Relaxed structures from a DFT study of the aqueous cleavage of the Mo-O bond of MoO2(OH)-OMoO2OH (a cluster model of MoO3) by water (helped by NH3); 3 further explicit waters, hydrolysis

They can include metastable forms and fragments. Learned potentials proposed many of the starting structures.

The reactants' complex (13 H, 2 Mo, 1 N and 11 O atoms, singlet), relaxed in B3LYP-D4 in a continuum of water:
27
pbc="F F F"
O -0.711 -3.883 1.958
Mo -0.231 -2.499 1.046
O 1.006 -2.959 -0.084
O -1.616 -1.879 0.159
O 0.419 -1.167 2.219
Mo 1.253 0.526 2.324
O 2.716 0.534 1.388
O 1.631 0.881 3.971
O 0.164 1.757 1.701
O -1.311 -0.934 -2.369
N -2.303 0.81 0.687
O 2.523 -0.834 -1.017
O 0.792 0.534 -2.267
O 0.322 2.632 -0.864
H 1.509 -0.029 -1.763
H 1.034 3.285 -0.949
H -1.467 -1.305 -1.463
H -2.116 -0.441 -2.589
H -2.134 -0.201 0.493
H -1.439 1.218 1.103
H -2.523 1.296 -0.189
H 2.039 -1.643 -0.728
H 2.679 -0.336 -0.181
H 0.609 1.376 -1.709
H -0.069 -0.024 -2.306
H 0.313 2.369 0.091
H -3.088 0.915 1.338

The products' complex (13 H, 2 Mo, 1 N and 11 O atoms, singlet), relaxed in B3LYP-D4 in a continuum of water:
27
pbc="F F F"
O -3.729 -1.275 0.427
Mo -2.239 -0.436 0.22
O -1.01 -1.161 1.266
O -2.508 1.345 0.686
O -1.704 -0.584 -1.441
Mo 2.012 0.854 -1.268
O 1.599 1.921 0.065
O 3.266 1.565 -2.212
O 2.561 -0.676 -0.61
O -0.328 -2.903 -2.076
N 0.786 0.676 2.427
O 0.89 -2.479 0.13
O -0.801 3.221 0.091
O 0.52 0.602 -2.375
H 0.436 -2.746 -0.758
H 1.59 -1.777 -0.119
H 1.147 1.196 1.593
H -0.944 -2.139 -1.99
H 1.561 0.217 2.916
H 0.104 -0.039 2.092
H 0.321 1.326 3.069
H 0.164 -1.982 0.647
H -1.833 2.073 0.466
H -0.766 3.91 0.772
H 0.099 2.814 0.084
H -0.305 0.171 -2.013
H -0.891 -3.693 -2.09
